Relaxed crystal structures

YNi4O8 (R-3m), relaxed in r2SCAN:
{"group": "R-3m", "cell": {"a": 5.709, "c": 16.088}, "sites": [["Y", "3a", 0, 0, 0], ["Ni", "3b", 0, 0, 0.5], ["Ni", "9d", 0.5, 0, 0.5], ["O", "6c", 0, 0, 0.2277], ["O", "18h", 0.1562, 0.8438, 0.1044]]}

Ni5O6 (C2/m), relaxed in r2SCANh:
{"group": "C2/m", "cell": {"a": 5.098, "b": 8.601, "c": 5.078, "beta": 110.89}, "sites": [["Ni", "2a", 0, 0, 0], ["Ni", "4g", 0, 0.3392, 0], ["Ni", "4h", 0, 0.169, 0.5], ["O", "4i", 0.2609, 0, 0.7838], ["O", "8j", 0.2197, 0.1855, 0.2322]]}

LaNiIrO6 (P312), relaxed in r2SCAN:
{"group": "P312", "cell": {"a": 5.055, "c": 5.174}, "sites": [["La", "1a", 0, 0, 0], ["Ni", "1d", "1/3", "2/3", 0.5], ["Ir", "1f", "2/3", "1/3", 0.5], ["O", "6l", 0.3671, -0.0109, 0.7032]]}

LaNiIrO6 (P1), relaxed in r2SCAN:
{"group": "P1", "cell": {"a": 5.386, "b": 5.394, "c": 5.401, "alpha": 119.84, "beta": 90.18, "gamma": 119.39}, "sites": [["La", "1a", 0, 0, 0], ["Ni", "1a", 0.2511, 0.5051, 0.7539], ["Ir", "1a", 0.7521, 0.5051, 0.2562], ["O", "1a", 0.0706, 0.5832, 0.0923], ["O", "1a", 0.4349, 0.4432, 0.433], ["O", "1a", 0.5276, 0.021, 0.9685], ["O", "1a", 0.5633, 0.5475, 0.9974], ["O", "1a", 0.9372, 0.478, 0.5317], ["O", "1a", 0.9685, 0.9952, 0.556]]}
